Relaxed structures: P6/mmm LaCu2(10-10) on Fm-3m ZrN(100)

6 cells of LaCu2(10-10) on 10 of ZrN(100), with [1-216] along [010]; the film is strained by +4.9% and +1.1% in the plane and −3.5% along its normal. The learned potential PET-MAD placed the film on the substrate, for up to three pairs of terminations. DFT then relaxed up to 6 Å on each side of the interface, with the rest of the substrate held and the rest of the film rigid, and the same atoms of each slab alone.

The interface (48 Cu, 24 La, 60 N and 60 Zr atoms), relaxed in r2SCAN+rVV10:
192
Lattice="-6.4773 6.4773 0 -9.716 -6.4773 0 0 0 40.32" pbc="T T F"
N -12.95 -3.237 7.335
N -9.712 -3.237 7.335
N -6.473 -3.237 7.335
N -16.189 0.001 7.335
N -12.95 0.001 7.335
N -9.712 0.001 7.335
N -6.473 0.001 7.335
N -3.234 0.001 7.335
N -9.712 3.24 7.335
N -6.473 3.24 7.335
Zr -11.334 -4.857 7.538
Zr -8.095 -4.857 7.538
Zr -14.572 -1.619 7.538
Zr -11.334 -1.619 7.538
Zr -8.095 -1.619 7.538
Zr -4.856 -1.619 7.538
Zr -11.334 1.62 7.538
Zr -8.095 1.62 7.538
Zr -4.856 1.62 7.538
Zr -8.095 4.858 7.538
N -8.095 -4.859 9.69
Zr -9.716 -3.24 9.723
Zr -6.478 -3.24 9.723
N -11.333 -1.62 9.69
N -8.095 -1.62 9.69
N -4.856 -1.62 9.69
Zr -12.955 -0.001 9.723
Zr -9.716 -0.001 9.723
Zr -6.478 -0.001 9.723
Zr -3.239 -0.001 9.723
Zr 0 -0.001 9.723
N -11.333 1.619 9.69
N -8.095 1.619 9.69
N -4.856 1.619 9.69
N -1.617 1.619 9.69
Zr -9.716 3.238 9.723
Zr -6.478 3.238 9.723
Zr -3.239 3.238 9.723
N -8.095 4.857 9.69
N -4.856 4.857 9.69
Zr -8.097 -4.858 11.999
N -9.716 -3.239 11.999
N -6.477 -3.239 11.999
Zr -11.335 -1.619 11.999
Zr -8.097 -1.619 11.999
Zr -4.858 -1.619 11.999
N -12.955 0 11.999
N -9.716 0 11.999
N -6.477 0 11.999
N -3.239 0 11.999
N 0 0 11.999
Zr -11.335 1.619 11.999
Zr -8.097 1.619 11.999
Zr -4.858 1.619 11.999
Zr -1.619 1.619 11.999
N -9.716 3.239 11.999
N -6.477 3.239 11.999
N -3.239 3.239 11.999
Zr -8.097 4.858 11.999
Zr -4.858 4.858 11.999
N -8.097 -4.858 14.289
Zr -9.716 -3.239 14.289
Zr -6.477 -3.239 14.289
N -11.335 -1.619 14.289
N -8.097 -1.619 14.289
N -4.858 -1.619 14.289
Zr -12.955 0 14.289
Zr -9.716 0 14.289
Zr -6.477 0 14.289
Zr -3.239 0 14.289
Zr 0 0 14.289
N -11.335 1.619 14.289
N -8.097 1.619 14.289
N -4.858 1.619 14.289
N -1.619 1.619 14.289
Zr -9.716 3.239 14.289
Zr -6.477 3.239 14.289
Zr -3.239 3.239 14.289
N -8.097 4.858 14.289
N -4.858 4.858 14.289
Zr -11.342 -1.631 16.55
Zr -11.334 1.632 16.548
Zr -8.096 -4.854 16.557
N -9.714 -3.24 16.645
Zr -8.098 -1.612 16.553
Zr -4.848 -1.623 16.569
N -12.961 0.002 16.648
N -9.718 0.011 16.624
Zr -8.086 1.64 16.578
Zr -4.859 1.622 16.615
Zr -1.631 1.618 16.568
Zr -8.085 4.841 16.585
Zr -4.855 4.836 16.588
N -6.473 6.469 16.637
N -6.481 -3.235 16.65
N -6.475 0.005 16.665
N -3.235 -0.007 16.665
N -9.713 3.236 16.681
N -6.464 3.235 16.695
N -3.246 3.228 16.678
N -11.317 -4.862 18.731
N -11.339 -1.633 18.688
N -8.109 -1.613 18.725
N -4.853 -1.618 18.733
N -8.113 -4.837 18.818
N -11.355 1.637 18.791
N -8.104 1.61 18.831
N -8.081 4.827 18.827
Zr -6.486 -3.237 18.912
N -14.541 -1.605 18.896
Zr -16.14 0.007 18.858
Zr -12.954 0.008 18.89
Zr -6.486 -0.02 18.904
Zr -9.748 0.056 18.856
Zr -9.719 -3.234 18.951
Zr -3.227 -0.043 18.956
N -4.857 1.594 18.974
Zr -9.7 3.223 18.993
Zr -6.483 3.246 19.027
Zr -3.247 3.242 18.997
Cu -11.239 -1.395 20.629
Cu -4.884 -1.833 20.697
Cu -8.45 -1.418 20.702
Cu -1.582 1.339 20.707
Cu -7.923 -4.638 20.882
Cu -8.176 1.192 20.884
Cu -11.608 1.586 20.889
Cu -7.557 5.241 20.974
Cu -9.757 -3.265 21.733
Cu -12.256 -3.167 21.756
Cu -3.177 -0.661 21.782
La -4.961 1.473 21.9
Cu -7.079 3.113 21.939
La -14.344 -0.949 22.042
La -6.748 -2.218 22.766
La -9.697 3.123 22.883
La -10.354 -0.653 23.05
Cu -7.677 0.777 23.262
Cu -8.44 -4.537 23.389
La -1.495 1.035 23.386
Cu -12.418 1.469 23.427
Cu -7.046 4.675 23.724
Cu -4.312 -0.686 23.946
Cu -12.995 -2.852 23.981
Cu -12.81 -0.565 24.912
Cu -7.421 2.518 24.876
Cu -5.037 -2.877 25.048
Cu -8.632 -2.001 25.02
Cu -15.639 0.089 24.953
Cu -3.959 1.508 25.008
La -7.336 -4.494 26.21
La -11.114 -3.414 26.21
La -2.478 -1.255 26.21
La -6.256 -0.175 26.21
La -10.035 0.904 26.21
La -5.177 4.143 26.21
Cu -9.765 -6.114 27.428
Cu -4.907 -2.876 27.428
Cu -8.685 -1.796 27.428
Cu -12.464 -0.717 27.428
Cu -3.827 1.443 27.428
Cu -7.606 2.522 27.428
Cu -9.225 -3.955 28.573
Cu -13.003 -2.875 28.573
Cu -4.367 -0.716 28.573
Cu -8.145 0.363 28.573
Cu -11.924 1.443 28.573
Cu -7.066 4.681 28.573
La -6.801 -2.339 29.761
La -10.58 -1.259 29.761
La -14.358 -0.179 29.761
La -1.943 0.9 29.761
La -5.722 1.98 29.761
La -9.5 3.059 29.761
Cu -9.22 -3.959 31.006
Cu -12.998 -2.879 31.006
Cu -4.362 -0.72 31.006
Cu -8.14 0.359 31.006
Cu -11.919 1.439 31.006
Cu -7.061 4.678 31.006
Cu -9.762 -6.12 32.201
Cu -4.904 -2.881 32.201
Cu -8.682 -1.802 32.201
Cu -12.46 -0.722 32.201
Cu -3.824 1.437 32.201
Cu -7.602 2.517 32.201
La -7.334 -4.504 33.091
La -11.112 -3.424 33.091
La -2.476 -1.265 33.091
La -6.254 -0.186 33.091
La -10.033 0.894 33.091
La -5.175 4.132 33.091

The strained slab of P6/mmm LaCu2(10-10) alone (48 Cu and 24 La atoms), relaxed in r2SCAN+rVV10:
72
Lattice="-6.4773 6.4773 0 -9.716 -6.4773 0 0 0 25.6" pbc="T T F"
Cu -9.328 -1.61 6.474
Cu -11.697 -0.914 6.472
Cu -0.699 0.556 6.474
Cu -3.068 1.251 6.477
Cu -8.248 2.711 6.478
Cu -10.618 3.403 6.477
Cu -9.621 -3.822 7.402
Cu -12.489 -3.013 7.403
Cu -3.817 -0.865 7.406
Cu -8.563 0.5 7.404
Cu -11.392 1.296 7.406
Cu -7.497 4.826 7.406
La -6.733 -2.337 8.259
La -14.296 -0.179 8.257
La -5.66 1.98 8.261
La -10.516 -1.263 8.986
La -1.877 0.911 8.988
La -9.437 3.056 8.991
Cu -6.777 4.595 9.749
Cu -8.929 -4.042 9.751
Cu -13.18 -2.789 9.752
Cu -4.537 -0.631 9.75
Cu -7.857 0.276 9.751
Cu -12.1 1.528 9.75
Cu -9.466 -6.21 10.928
Cu -5.09 -2.78 10.929
Cu -8.386 -1.892 10.929
Cu -12.646 -0.621 10.928
Cu -4.01 1.538 10.929
Cu -7.307 2.426 10.929
La -7.279 -4.494 12.18
La -11.057 -3.414 12.18
La -2.421 -1.255 12.18
La -6.199 -0.176 12.18
La -9.978 0.904 12.18
La -5.12 4.142 12.18
Cu -9.708 -6.115 13.398
Cu -4.85 -2.876 13.398
Cu -8.628 -1.797 13.398
Cu -12.407 -0.717 13.398
Cu -3.77 1.442 13.398
Cu -7.549 2.522 13.398
Cu -9.168 -3.955 14.543
Cu -12.946 -2.876 14.543
Cu -4.31 -0.717 14.543
Cu -8.088 0.363 14.543
Cu -11.867 1.442 14.543
Cu -7.009 4.681 14.543
La -6.744 -2.339 15.731
La -10.523 -1.26 15.731
La -14.301 -0.18 15.731
La -1.886 0.9 15.731
La -5.665 1.979 15.731
La -9.443 3.059 15.731
Cu -9.163 -3.959 16.976
Cu -12.941 -2.88 16.976
Cu -4.305 -0.721 16.976
Cu -8.083 0.359 16.976
Cu -11.862 1.439 16.976
Cu -7.004 4.677 16.976
Cu -9.704 -6.12 18.171
Cu -4.846 -2.882 18.171
Cu -8.625 -1.802 18.171
Cu -12.403 -0.722 18.171
Cu -3.767 1.437 18.171
Cu -7.545 2.516 18.171
La -7.277 -4.505 19.061
La -11.055 -3.425 19.061
La -2.419 -1.266 19.061
La -6.197 -0.186 19.061
La -9.976 0.893 19.061
La -5.118 4.132 19.061

The interface (48 Cu, 24 La, 60 N and 60 Zr atoms), relaxed in r2SCAN+rVV10:
192
Lattice="-6.4773 6.4773 0 -9.716 -6.4773 0 0 0 40.32" pbc="T T F"
N -12.95 -3.237 6.97
N -9.712 -3.237 6.97
N -6.473 -3.237 6.97
N -16.189 0.001 6.97
N -12.95 0.001 6.97
N -9.712 0.001 6.97
N -6.473 0.001 6.97
N -3.234 0.001 6.97
N -9.712 3.24 6.97
N -6.473 3.24 6.97
Zr -11.334 -4.857 7.173
Zr -8.095 -4.857 7.173
Zr -14.572 -1.619 7.173
Zr -11.334 -1.619 7.173
Zr -8.095 -1.619 7.173
Zr -4.856 -1.619 7.173
Zr -11.334 1.62 7.173
Zr -8.095 1.62 7.173
Zr -4.856 1.62 7.173
Zr -8.095 4.858 7.173
N -8.095 -4.859 9.325
N -11.333 -1.62 9.325
N -8.095 -1.62 9.325
N -4.856 -1.62 9.325
N -11.333 1.619 9.325
N -8.095 1.619 9.325
N -4.856 1.619 9.325
N -1.617 1.619 9.325
N -8.095 4.857 9.325
N -4.856 4.857 9.325
Zr -9.716 -3.24 9.357
Zr -6.478 -3.24 9.357
Zr -12.955 -0.001 9.357
Zr -9.716 -0.001 9.357
Zr -6.478 -0.001 9.357
Zr -3.239 -0.001 9.357
Zr 0 -0.001 9.357
Zr -9.716 3.238 9.357
Zr -6.478 3.238 9.357
Zr -3.239 3.238 9.357
Zr -8.097 -4.858 11.634
N -9.716 -3.239 11.634
N -6.477 -3.239 11.634
Zr -11.335 -1.619 11.634
Zr -8.097 -1.619 11.634
Zr -4.858 -1.619 11.634
N -12.955 0 11.634
N -9.716 0 11.634
N -6.477 0 11.634
N -3.239 0 11.634
N 0 0 11.634
Zr -11.335 1.619 11.634
Zr -8.097 1.619 11.634
Zr -4.858 1.619 11.634
Zr -1.619 1.619 11.634
N -9.716 3.239 11.634
N -6.477 3.239 11.634
N -3.239 3.239 11.634
Zr -8.097 4.858 11.634
Zr -4.858 4.858 11.634
N -8.097 -4.858 13.924
Zr -9.716 -3.239 13.924
Zr -6.477 -3.239 13.924
N -11.335 -1.619 13.924
N -8.097 -1.619 13.924
N -4.858 -1.619 13.924
Zr -12.955 0 13.924
Zr -9.716 0 13.924
Zr -6.477 0 13.924
Zr -3.239 0 13.924
Zr 0 0 13.924
N -11.335 1.619 13.924
N -8.097 1.619 13.924
N -4.858 1.619 13.924
N -1.619 1.619 13.924
Zr -9.716 3.239 13.924
Zr -6.477 3.239 13.924
Zr -3.239 3.239 13.924
N -8.097 4.858 13.924
N -4.858 4.858 13.924
Zr -11.333 -4.852 16.191
Zr -8.101 -4.844 16.184
Zr -11.323 -1.617 16.218
Zr -8.101 -1.602 16.217
Zr -4.867 -1.613 16.218
Zr -11.319 1.617 16.209
Zr -8.092 1.605 16.222
Zr -4.86 1.608 16.219
Zr -8.092 4.856 16.197
Zr -4.866 4.85 16.184
N -9.715 -6.474 16.274
N -9.712 -3.228 16.289
N -6.473 -3.233 16.282
N -12.955 0.001 16.251
N -9.718 -0.002 16.323
N -6.474 -0.001 16.275
N -3.235 -0.002 16.292
N -9.715 3.242 16.282
N -6.479 3.23 16.291
N -3.242 3.237 16.277
N -8.081 -4.861 18.365
N -11.31 -4.843 18.395
N -11.339 1.615 18.398
N -8.089 4.879 18.39
N -4.882 4.852 18.384
Zr -9.708 -3.212 18.534
Zr -6.483 -3.21 18.508
N -11.371 -1.606 18.535
N -8.114 -1.639 18.497
N -4.84 -1.646 18.526
Zr -12.968 -0.017 18.466
Zr -3.236 -0.005 18.522
N -8.109 1.644 18.549
N -4.817 1.614 18.531
Zr -9.71 3.232 18.525
Zr -6.471 3.217 18.519
Zr -3.244 3.24 18.502
Zr -9.706 -6.456 18.554
Zr -9.702 -0.005 18.615
Zr -6.469 -0.002 18.595
Cu -7.822 -4.913 20.336
Cu -11.176 -4.621 20.384
Cu -11.459 1.521 20.381
Cu -5.091 4.71 20.376
Cu -8.134 5.031 20.382
Cu -6.658 -0.109 21.134
La -12.011 -1.342 21.381
La -4.727 -2.255 21.492
La -4.249 1.597 21.52
La -8.088 2.236 21.599
La -8.518 -2.18 21.756
La -9.589 -6.277 22.233
Cu -13.078 1.74 22.438
Cu -10.471 0.898 22.588
Cu -11.091 -3.722 22.719
Cu -5.076 4.064 22.746
Cu -2.346 -1.366 22.776
Cu -6.192 -0.286 23.348
Cu -10.538 -1.39 23.92
Cu -13.854 -0.378 23.947
Cu -6.584 -2.643 23.965
Cu -2.083 0.781 24.008
Cu -5.785 2.012 23.987
Cu -9.621 2.99 23.962
La -9.119 -4.081 25.24
La -12.9 -3.006 25.182
La -8.2 0.233 25.22
La -11.802 1.309 25.209
La -6.987 4.511 25.248
La -4.228 -0.878 25.327
Cu -6.706 -2.485 26.415
Cu -10.484 -1.405 26.415
Cu -14.263 -0.326 26.415
Cu -1.848 0.754 26.415
Cu -5.627 1.833 26.415
Cu -9.405 2.913 26.415
Cu -7.246 -4.644 27.56
Cu -11.024 -3.564 27.56
Cu -2.388 -1.405 27.56
Cu -6.166 -0.325 27.56
Cu -9.944 0.754 27.56
Cu -5.086 3.993 27.56
La -9.675 -6.262 28.778
La -4.817 -3.023 28.778
La -8.595 -1.944 28.778
La -12.374 -0.864 28.778
La -3.737 1.295 28.778
La -7.516 2.375 28.778
Cu -7.244 -4.642 30.014
Cu -11.023 -3.562 30.014
Cu -2.386 -1.403 30.014
Cu -6.165 -0.323 30.014
Cu -9.943 0.756 30.014
Cu -5.085 3.995 30.014
Cu -6.705 -2.484 31.094
Cu -10.483 -1.405 31.094
Cu -14.262 -0.325 31.094
Cu -1.847 0.755 31.094
Cu -5.625 1.834 31.094
Cu -9.404 2.914 31.094
La -9.142 -4.11 32.337
La -12.92 -3.03 32.337
La -4.284 -0.871 32.337
La -8.062 0.208 32.337
La -11.841 1.288 32.337
La -6.983 4.526 32.337
Cu -6.715 -2.494 33.433
Cu -10.493 -1.415 33.433
Cu -14.271 -0.335 33.433
Cu -1.857 0.744 33.433
Cu -5.635 1.824 33.433
Cu -9.414 2.903 33.433

The strained slab of P6/mmm LaCu2(10-10) alone (48 Cu and 24 La atoms), relaxed in r2SCAN+rVV10:
72
Lattice="-6.4773 6.4773 0 -9.716 -6.4773 0 0 0 26.88" pbc="T T F"
Cu -5.699 3.925 6.916
Cu -10.106 -3.888 7.029
Cu -6.151 -0.302 6.992
Cu -8.168 4.684 7.013
Cu -7.62 -4.454 7.098
La -12.386 -1.722 7.658
La -4.824 -2.998 8.089
La -3.587 1.087 8.063
La -8.574 -1.728 8.331
La -15.941 0.048 8.324
La -7.476 2.185 8.389
Cu -12.448 0.76 8.632
Cu -10.111 0.776 9.236
Cu -4.972 3.81 9.228
Cu -10.879 -3.687 9.294
Cu -2.389 -1.46 9.273
Cu -5.966 -0.382 9.346
Cu -7.609 -4.323 9.464
Cu -10.788 -1.328 10.336
Cu -13.911 -0.459 10.32
Cu -1.86 0.702 10.443
Cu -9.48 2.902 10.438
Cu -6.632 -2.411 10.5
Cu -5.454 1.742 10.464
La -12.906 -3.054 11.647
La -4.228 -0.894 11.717
La -8.066 0.25 11.706
La -11.877 1.335 11.684
La -6.919 4.548 11.678
La -9.203 -4.054 11.783
Cu -6.709 -2.466 12.883
Cu -10.488 -1.387 12.883
Cu -14.266 -0.307 12.883
Cu -1.851 0.773 12.883
Cu -5.63 1.852 12.883
Cu -9.408 2.932 12.883
Cu -7.249 -4.625 14.029
Cu -11.027 -3.545 14.029
Cu -2.391 -1.386 14.029
Cu -6.169 -0.307 14.029
Cu -9.947 0.773 14.029
Cu -5.09 4.012 14.029
La -9.678 -6.243 15.246
La -4.82 -3.004 15.246
La -8.598 -1.925 15.246
La -12.377 -0.845 15.246
La -3.74 1.314 15.246
La -7.519 2.393 15.246
Cu -7.247 -4.623 16.483
Cu -11.026 -3.543 16.483
Cu -2.389 -1.384 16.483
Cu -6.168 -0.305 16.483
Cu -9.946 0.775 16.483
Cu -5.088 4.013 16.483
Cu -6.708 -2.465 17.562
Cu -10.486 -1.386 17.562
Cu -14.265 -0.306 17.562
Cu -1.85 0.773 17.562
Cu -5.628 1.853 17.562
Cu -9.407 2.932 17.562
La -9.145 -4.091 18.805
La -12.923 -3.012 18.805
La -4.287 -0.853 18.805
La -8.065 0.227 18.805
La -11.844 1.307 18.805
La -6.986 4.545 18.805
Cu -6.718 -2.476 19.902
Cu -10.496 -1.396 19.902
Cu -14.274 -0.317 19.902
Cu -1.86 0.763 19.902
Cu -5.638 1.842 19.902
Cu -9.416 2.922 19.902

The interface (48 Cu, 24 La, 60 N and 60 Zr atoms), relaxed in r2SCAN+rVV10:
192
Lattice="-6.4773 6.4773 0 -9.716 -6.4773 0 0 0 40.32" pbc="T T F"
N -12.95 -3.237 6.707
N -9.712 -3.237 6.707
N -6.473 -3.237 6.707
N -16.189 0.001 6.707
N -12.95 0.001 6.707
N -9.712 0.001 6.707
N -6.473 0.001 6.707
N -3.234 0.001 6.707
N -9.712 3.24 6.707
N -6.473 3.24 6.707
Zr -11.334 -4.857 6.911
Zr -8.095 -4.857 6.911
Zr -14.572 -1.619 6.911
Zr -11.334 -1.619 6.911
Zr -8.095 -1.619 6.911
Zr -4.856 -1.619 6.911
Zr -11.334 1.62 6.911
Zr -8.095 1.62 6.911
Zr -4.856 1.62 6.911
Zr -8.095 4.858 6.911
N -8.095 -4.859 9.062
Zr -9.716 -3.24 9.095
Zr -6.478 -3.24 9.095
N -11.333 -1.62 9.062
N -8.095 -1.62 9.062
N -4.856 -1.62 9.062
Zr -12.955 -0.001 9.095
Zr -9.716 -0.001 9.095
Zr -6.478 -0.001 9.095
Zr -3.239 -0.001 9.095
Zr 0 -0.001 9.095
N -11.333 1.619 9.062
N -8.095 1.619 9.062
N -4.856 1.619 9.062
N -1.617 1.619 9.062
Zr -9.716 3.238 9.095
Zr -6.478 3.238 9.095
Zr -3.239 3.238 9.095
N -8.095 4.857 9.062
N -4.856 4.857 9.062
Zr -8.097 -4.858 11.372
N -9.716 -3.239 11.372
N -6.477 -3.239 11.372
Zr -11.335 -1.619 11.372
Zr -8.097 -1.619 11.372
Zr -4.858 -1.619 11.372
N -12.955 0 11.372
N -9.716 0 11.372
N -6.477 0 11.372
N -3.239 0 11.372
N 0 0 11.372
Zr -11.335 1.619 11.372
Zr -8.097 1.619 11.372
Zr -4.858 1.619 11.372
Zr -1.619 1.619 11.372
N -9.716 3.239 11.372
N -6.477 3.239 11.372
N -3.239 3.239 11.372
Zr -8.097 4.858 11.372
Zr -4.858 4.858 11.372
N -8.097 -4.858 13.662
Zr -9.716 -3.239 13.662
Zr -6.477 -3.239 13.662
N -11.335 -1.619 13.662
N -8.097 -1.619 13.662
N -4.858 -1.619 13.662
Zr -12.955 0 13.662
Zr -9.716 0 13.662
Zr -6.477 0 13.662
Zr -3.239 0 13.662
Zr 0 0 13.662
N -11.335 1.619 13.662
N -8.097 1.619 13.662
N -4.858 1.619 13.662
N -1.619 1.619 13.662
Zr -9.716 3.239 13.662
Zr -6.477 3.239 13.662
Zr -3.239 3.239 13.662
N -8.097 4.858 13.662
N -4.858 4.858 13.662
Zr -8.114 -4.832 15.942
N -12.946 -3.243 15.936
Zr -11.322 -1.608 15.883
N -12.963 0.006 15.939
N -9.727 0.014 15.947
Zr -8.097 1.62 15.911
Zr -1.601 1.594 15.94
N -6.466 3.225 15.947
Zr -4.872 4.849 15.883
N -9.719 -3.222 15.967
N -6.488 -3.218 16.034
Zr -8.064 -1.608 15.97
Zr -4.857 -1.62 16.012
N -6.469 0.004 16.013
N -3.228 -0.02 16.032
Zr -4.818 1.577 15.961
Zr -11.376 1.662 15.963
N -9.724 3.234 16.015
Zr -8.128 4.846 15.97
N -6.475 6.462 15.967
Zr -12.886 -3.186 18.092
N -11.362 -1.578 18.15
Zr -13.025 -0.052 18.097
Zr -9.759 0.038 18.112
Zr -6.434 3.199 18.113
N -4.833 4.818 18.15
Zr -9.757 -3.16 18.157
N -8.095 1.619 18.197
Zr -6.438 6.402 18.157
N -8.156 -4.865 18.286
N -11.278 -4.848 18.282
Zr -6.578 -3.247 18.309
N -8.132 -1.554 18.292
N -4.856 -1.619 18.33
Zr -3.137 0.012 18.306
Zr -6.452 0.085 18.254
N -11.412 1.597 18.3
N -4.779 1.643 18.299
Zr -9.737 3.154 18.257
N -8.059 4.793 18.293
La -8.479 -0.918 20.944
La -7.693 4.176 20.947
La -9.69 -4.854 20.974
La -4.85 -1.614 21.005
La -11.956 0.858 20.956
La -4.209 2.389 20.956
Cu -7.152 -3.313 21.867
Cu -11.138 -2.201 21.864
Cu -14.733 -1.025 21.863
Cu -2.538 0.089 21.87
Cu -6.516 1.118 21.899
Cu -9.655 2.143 21.898
Cu -11.707 -4.287 23.097
Cu -10.376 -0.068 23.141
Cu -14.17 1.064 23.1
Cu -5.786 3.326 23.139
Cu -6.757 -1.092 23.219
Cu -9.414 4.352 23.221
La -12.94 -1.61 24.285
La -9.168 -2.736 24.364
La -4.346 0.57 24.392
La -8.084 1.632 24.398
La -11.822 2.691 24.393
La -6.997 5.995 24.366
Cu -11.612 -4.299 25.552
Cu -6.737 -1.075 25.616
Cu -10.513 0 25.577
Cu -14.271 1.085 25.553
Cu -5.654 3.264 25.576
Cu -9.431 4.339 25.617
Cu -7.274 -3.226 26.711
Cu -11.052 -2.146 26.711
Cu -14.831 -1.067 26.711
Cu -2.416 0.013 26.711
Cu -6.194 1.092 26.711
Cu -9.973 2.172 26.711
La -9.703 -4.844 27.929
La -4.845 -1.605 27.929
La -8.624 -0.526 27.929
La -12.402 0.554 27.929
La -3.766 2.713 27.929
La -7.544 3.792 27.929
Cu -7.274 -3.226 29.146
Cu -11.053 -2.147 29.146
Cu -14.831 -1.067 29.146
Cu -2.416 0.013 29.146
Cu -6.194 1.092 29.146
Cu -9.973 2.172 29.146
Cu -11.594 -4.306 30.288
Cu -6.736 -1.068 30.288
Cu -10.514 0.012 30.288
Cu -14.293 1.092 30.288
Cu -5.656 3.251 30.288
Cu -9.434 4.33 30.288
La -9.161 -2.686 31.493
La -12.94 -1.606 31.493
La -4.303 0.553 31.493
La -8.082 1.633 31.493
La -11.86 2.712 31.493
La -7.002 5.951 31.493
Cu -11.593 -4.314 32.717
Cu -6.735 -1.075 32.717
Cu -10.513 0.004 32.717
Cu -14.292 1.084 32.717
Cu -5.655 3.243 32.717
Cu -9.434 4.322 32.717
Cu -7.274 -3.234 33.661
Cu -11.053 -2.154 33.661
Cu -14.831 -1.075 33.661
Cu -2.416 0.005 33.661
Cu -6.195 1.084 33.661
Cu -9.973 2.164 33.661

The strained slab of P6/mmm LaCu2(10-10) alone (48 Cu and 24 La atoms), relaxed in r2SCAN+rVV10:
72
Lattice="-6.4773 6.4773 0 -9.716 -6.4773 0 0 0 25.92" pbc="T T F"
La -9.696 -4.85 6.613
La -4.839 -1.614 6.614
La -8.616 -0.532 6.612
La -12.395 0.546 6.614
La -3.759 2.705 6.614
La -7.537 3.786 6.613
Cu -7.268 -3.23 7.533
Cu -11.046 -2.151 7.533
Cu -14.824 -1.071 7.533
Cu -2.41 0.009 7.533
Cu -6.189 1.088 7.533
Cu -9.966 2.168 7.533
Cu -11.586 -4.309 8.748
Cu -6.73 -1.07 8.748
Cu -10.506 0.009 8.749
Cu -14.286 1.089 8.748
Cu -5.649 3.248 8.748
Cu -9.427 4.328 8.748
La -9.162 -2.685 9.983
La -12.94 -1.607 9.984
La -4.304 0.553 9.984
La -8.082 1.633 9.982
La -11.861 2.712 9.984
La -7.002 5.951 9.983
Cu -11.591 -4.302 11.19
Cu -6.733 -1.063 11.19
Cu -10.512 0.016 11.19
Cu -14.291 1.096 11.19
Cu -5.654 3.255 11.19
Cu -9.432 4.334 11.19
Cu -7.273 -3.221 12.316
Cu -11.052 -2.142 12.316
Cu -14.83 -1.062 12.316
Cu -2.415 0.018 12.316
Cu -6.194 1.097 12.316
Cu -9.972 2.177 12.316
La -9.703 -4.839 13.533
La -4.845 -1.601 13.533
La -8.623 -0.521 13.533
La -12.401 0.559 13.533
La -3.765 2.718 13.533
La -7.543 3.797 13.533
Cu -7.273 -3.221 14.751
Cu -11.052 -2.142 14.751
Cu -14.83 -1.062 14.751
Cu -2.415 0.017 14.751
Cu -6.194 1.097 14.751
Cu -9.972 2.176 14.751
Cu -11.593 -4.301 15.893
Cu -6.735 -1.063 15.893
Cu -10.513 0.017 15.893
Cu -14.292 1.096 15.893
Cu -5.655 3.255 15.893
Cu -9.434 4.335 15.893
La -9.161 -2.681 17.098
La -12.939 -1.601 17.098
La -4.303 0.558 17.098
La -8.081 1.638 17.098
La -11.86 2.717 17.098
La -7.002 5.956 17.098
Cu -11.592 -4.309 18.322
Cu -6.734 -1.071 18.322
Cu -10.513 0.009 18.322
Cu -14.291 1.089 18.322
Cu -5.655 3.248 18.322
Cu -9.433 4.327 18.322
Cu -7.274 -3.229 19.266
Cu -11.052 -2.149 19.266
Cu -14.831 -1.07 19.266
Cu -2.416 0.01 19.266
Cu -6.194 1.089 19.266
Cu -9.973 2.169 19.266
